Relaxed surfaces of MoMn2Co3B3 (Pmma)

Miller indices refer to the conventional cell with roughly a = 10.1 Å, b = 3.0 Å, c = 5.8 Å. A slab's termination, or an adsorbate's site, needn't be the most stable one. Unless it was free, the lattice is the bulk crystal's, which may come from another functional.

A (311) slab (30 B, 30 Co, 20 Mn and 10 Mo atoms, net moment 103.6 μB), relaxed in r2SCAN:
90
Lattice="6.6057 0 0 -2.5756 12.7888 0 0 0 24.1349" pbc="T T F"
B 2.313 5.103 7.421
Co 3.612 6.691 7.409
B 4.955 0.654 7.575
B 1.031 9.248 7.597
Mn -0.134 2.249 7.677
Mn -1.156 8.573 7.773
Mo 2.037 11.252 7.763
Co 2.294 3.11 7.855
Co 0.365 4.703 7.9
B 4.305 2.201 8.094
Mn 1.187 7.066 8.1
Co -0.449 10.924 8.068
Co -2.342 12.51 8.076
Mn 2.817 0.591 8.199
Mo 4.471 4.489 8.18
B -0.909 6.42 8.17
B 4.154 10.467 8.37
Co 2.909 8.861 8.488
B 1.009 3.469 9.366
Co 2.296 5.088 9.461
B -0.388 7.54 9.586
B 0.973 11.798 9.581
Mn 5.153 0.582 9.755
Co 0.99 1.417 9.836
Mn 4.08 6.906 9.803
Mo 0.748 9.532 9.787
Co 5.638 3.036 9.893
Co -1.754 9.276 10.088
Co 2.941 10.873 10.093
Mo 3.161 2.771 10.182
Mn -0.17 5.437 10.175
Mn -1.176 11.726 10.275
B 2.986 0.511 10.41
B 4.31 4.775 10.365
Co 1.591 7.217 10.629
B 2.874 8.85 10.594
B -0.304 1.8 11.442
Co 0.981 3.428 11.439
B 4.869 5.899 11.678
B -0.394 10.137 11.66
Mn 1.211 11.701 11.801
Mn 2.734 5.234 11.907
Mo -0.582 7.869 11.853
Co 3.666 12.557 11.932
Co 4.309 1.377 11.973
Mn 5.104 3.761 12.228
Co 3.529 7.617 12.162
Co 1.596 9.227 12.203
Mo 1.814 1.126 12.282
Mn 4.052 10.083 12.334
B 2.969 3.096 12.456
B -0.949 11.646 12.475
Co 0.251 5.566 12.696
B 1.536 7.195 12.693
B 4.964 0.144 13.541
Co 6.247 1.778 13.506
B 4.852 8.483 13.725
B 3.528 4.219 13.77
Mn -0.168 10.057 13.86
Mn 1.402 3.558 13.96
Mo 4.677 6.223 13.953
Co 2.322 10.91 14.042
Co 0.41 12.507 14.047
Co 2.2 5.959 14.242
Mn 3.758 2.089 14.332
Co 0.242 7.578 14.298
Mo -2.091 12.251 14.348
Mn 2.685 8.413 14.379
B 1.62 1.454 14.549
B 4.29 9.985 14.554
Co 5.541 3.907 14.674
B 0.223 5.525 14.769
Co 4.929 0.133 15.647
B 1.108 11.317 15.765
Mn -1.585 8.403 15.936
Mn 0.045 1.928 16.035
B 2.142 2.574 15.965
Mo 3.367 4.506 15.955
B 3.533 6.793 16.041
Co 0.999 9.273 16.059
Co -0.895 10.86 16.067
Co 0.867 4.292 16.235
Co -1.062 5.884 16.28
Mn 2.389 0.421 16.362
Mo 3.225 10.531 16.372
Mn 1.367 6.745 16.458
B -2.374 12.535 16.537
B 2.883 8.341 16.56
Co 4.226 2.304 16.726
B 5.525 3.891 16.714

A (201) slab (18 B, 18 Co, 12 Mn and 6 Mo atoms, net moment 63.9 μB), relaxed in r2SCAN:
54
Lattice="2.9789 0 0 0 15.4588 0 0 0 24.9034" pbc="T T F"
Mo 0 14.499 7.348
Co 1.489 1.151 7.358
Co 1.489 6.899 7.515
Mn 0 11.553 7.464
Co 1.489 9.458 7.915
B 1.489 4.912 7.972
Mn 0 3.302 8.132
B 1.489 13.046 8.213
B 0 8.034 8.321
B 0 0.862 8.762
B 1.489 11.433 9.079
Mn 0 5.811 9.176
Co 1.489 14.953 9.336
B 1.489 4.213 9.571
Co 1.489 1.995 9.746
Co 1.489 7.826 9.854
Mo 0 9.91 9.947
Mn 0 12.922 9.874
Mo 0 3.541 11.142
Mn 0 0.562 11.213
Co 1.489 5.669 11.262
Co 1.489 11.487 11.29
B 1.489 9.304 11.603
Co 1.489 13.986 11.709
Mn 0 7.681 11.935
B 1.489 2.05 12.02
B 0 12.625 12.237
B 0 5.364 12.666
B 1.489 0.48 12.883
Mn 0 10.309 12.969
Co 1.489 4.003 13.195
B 1.489 8.685 13.301
Co 1.489 6.502 13.613
Co 1.489 12.32 13.642
Mn 0 1.968 13.69
Mo 0 14.448 13.762
Mn 0 5.067 15.03
Mo 0 8.079 14.957
Co 1.489 10.164 15.05
Co 1.489 0.535 15.157
B 1.489 13.776 15.332
Co 1.489 3.037 15.567
Mn 0 12.178 15.727
B 1.489 6.556 15.825
B 0 1.668 16.142
B 0 9.955 16.583
B 1.489 4.943 16.69
Mn 0 14.687 16.772
B 1.489 13.077 16.931
Co 1.489 8.531 16.988
Mn 0 6.436 17.439
Co 1.489 11.09 17.388
Co 1.489 1.38 17.545
Mo 0 3.49 17.555

A (001) slab (12 B, 12 Co, 8 Mn and 4 Mo atoms, net moment 38.7 μB), relaxed in r2SCAN:
36
Lattice="2.9789 0 0 0 9.9965 0 0 0 25.7316" pbc="T T F"
B 1.489 5.897 7.595
B 1.489 9.098 7.595
Mo 0 7.497 7.82
Co 1.489 2.499 8.034
Mn 0 0.413 8.354
Mn 0 4.585 8.354
B 0 2.499 9.459
Co 1.489 6.23 9.646
Co 1.489 8.765 9.646
B 0 7.497 10.224
Co 1.489 1.23 10.297
Co 1.489 3.769 10.297
Mn 0 5.457 11.553
Mn 0 9.538 11.553
Co 1.489 7.497 11.758
Mo 0 2.499 11.935
B 1.489 0.842 12.538
B 1.489 4.156 12.538
B 1.489 5.841 13.194
B 1.489 9.154 13.194
Mo 0 7.497 13.797
Co 1.489 2.499 13.974
Mn 0 0.459 14.179
Mn 0 4.539 14.179
Co 1.489 6.228 15.435
Co 1.489 8.767 15.435
B 0 2.499 15.507
Co 1.489 1.232 16.085
Co 1.489 3.766 16.085
B 0 7.497 16.273
Mn 0 5.411 17.378
Mn 0 9.583 17.378
Co 1.489 7.497 17.697
Mo 0 2.499 17.912
B 1.489 0.899 18.137
B 1.489 4.1 18.137

A (101) slab (18 B, 18 Co, 12 Mn and 6 Mo atoms, net moment 61.8 μB), relaxed in r2SCAN with the first 23 atoms held:
54
Lattice="2.9789 0 0 0 11.6057 0 0 0 29.3601" pbc="T T F"
B 0 2.486 11.596
Co 1.489 1.034 11.654
Mn 0 4.91 11.704
B 1.489 6.556 11.913
Co 1.489 8.744 12.368
Co 1.489 3.236 12.868
B 1.489 5.425 13.323
Mn 0 7.071 13.532
B 0 9.495 13.64
Co 1.489 10.947 13.583
Mn 0 1.408 13.77
Mo 0 4.276 14.63
Co 1.489 8.741 14.884
B 1.489 2.576 15.004
B 1.489 0.795 15.311
Co 1.489 6.235 15.431
Mo 0 10.701 15.685
Mn 0 1.962 16.545
Co 1.489 4.029 16.732
B 0 5.481 16.675
Mn 0 7.905 16.783
B 1.489 9.551 16.992
Co 1.489 0.134 17.447
Co 1.489 5.764 7.35
Co 1.489 0.267 7.773
B 1.489 2.519 8.42
Mn 0 4.06 8.489
B 0 6.496 8.483
Co 1.489 8.012 8.527
Mn 0 10.103 8.808
Mo 0 1.287 9.474
Co 1.489 5.751 9.806
B 1.489 11.215 9.981
B 1.489 9.426 10.25
Co 1.489 3.257 10.415
Mo 0 7.704 10.566
Mn 0 10.585 11.498
Co 1.489 6.232 17.941
B 1.489 8.412 18.408
Mn 0 10.059 18.61
Co 1.489 2.339 18.683
B 0 0.915 18.762
Mn 0 4.382 18.824
Mo 0 7.247 19.713
Co 1.489 0.092 19.894
B 1.489 5.54 20.045
B 1.489 3.76 20.373
Co 1.489 9.227 20.591
Mo 0 2.091 20.878
Mn 0 4.938 21.56
B 0 8.481 21.629
B 1.489 0.829 21.815
Co 1.489 7.061 21.845
Mn 0 10.917 21.82

A (211) slab (30 B, 30 Co, 20 Mn and 10 Mo atoms, net moment 103.5 μB), relaxed in r2SCAN with the first 32 atoms held:
90
Lattice="6.6057 0 0 2.6867 11.3228 0 0 0 26.2431" pbc="T T F"
B 5.648 7.523 11.117
Mn 6.455 3.293 11.219
Co 2.317 4.155 11.2
Mo 4.493 5.553 11.299
B 4.876 1.726 11.372
B 4.305 3.354 11.911
Mo 7.375 10.849 11.985
Co 0.258 0.924 12.083
Mn 2.726 1.787 12.064
B 6.22 8.879 12.166
Co 4.877 10.658 12.344
Co 2.317 6.416 12.403
Mn 4.07 8.272 12.502
B 7.637 4.807 12.701
B 2.888 10.347 12.93
Mn 6.455 6.882 13.128
Co 8.207 8.738 13.228
Co 5.647 4.495 13.287
Co 0.974 2.906 13.547
B 4.305 6.274 13.465
Mn 5.112 2.044 13.566
Mo 3.15 4.304 13.646
B 3.533 0.477 13.72
B 2.962 2.105 14.258
Mo 6.031 9.601 14.332
Mn 1.383 0.538 14.412
Co 8.207 10.999 14.431
B 4.876 7.631 14.513
Co 7.58 5.167 14.75
Co 3.534 9.41 14.691
Mn 2.726 7.023 14.85
B 6.294 3.558 15.048
Mo 0.764 2.048 7.362
Mn 5.419 4.328 7.391
B 6.348 0.141 7.543
Co 2.958 3.344 7.564
Co 4.868 1.834 7.683
Co 4.955 8.894 7.826
Mn 6.809 10.801 7.842
B 2.866 1.417 8.141
B 3.693 7.312 8.12
Mn 2.543 9.378 8.45
Co 4.271 11.206 8.523
Co 1.709 7.009 8.637
B 7.032 8.751 8.634
Mn 1.235 4.556 8.921
Co 3.624 5.411 8.856
B 6.276 2.995 8.976
Mo 5.829 6.844 8.975
B 5.675 4.634 9.54
Mo 6.017 0.793 9.649
Co 1.603 2.155 9.724
Mn 4.091 3.035 9.736
B 7.567 10.114 9.817
Co 3.524 0.579 10.009
Co 3.646 7.669 10.117
Mn 5.431 9.518 10.152
B 2.341 6.071 10.344
B 1.538 0.264 10.584
Mn 7.793 8.143 10.766
Co 2.94 9.989 10.894
Co 6.979 5.74 10.953
B 8.172 9.078 15.298
Mn 5.087 5.645 15.484
Co 6.861 7.49 15.528
Co 4.316 3.254 15.631
B 2.953 5.054 15.816
Mn 3.741 0.805 15.892
Co 6.227 1.679 15.909
Mo 1.816 3.041 15.98
B 4.865 10.553 16.054
B 1.589 0.855 16.604
Co 6.855 9.766 16.744
Mn 2.654 10.625 16.656
Mo 4.665 8.382 16.791
B 3.475 6.418 16.948
Co 2.186 8.165 17.036
Co 6.253 3.951 17.128
Mn 1.37 5.775 17.193
B 5.002 2.387 17.53
B 6.83 7.851 17.513
Mn 3.713 4.358 17.784
Co 5.564 6.266 17.802
Co 2.996 1.983 17.92
Co 4.891 0.359 18.094
B 1.538 3.722 18.077
Mn 4.972 10.82 18.218
Mo 0.502 1.717 18.276
B 3.345 9.404 18.265
B 2.879 10.936 18.772
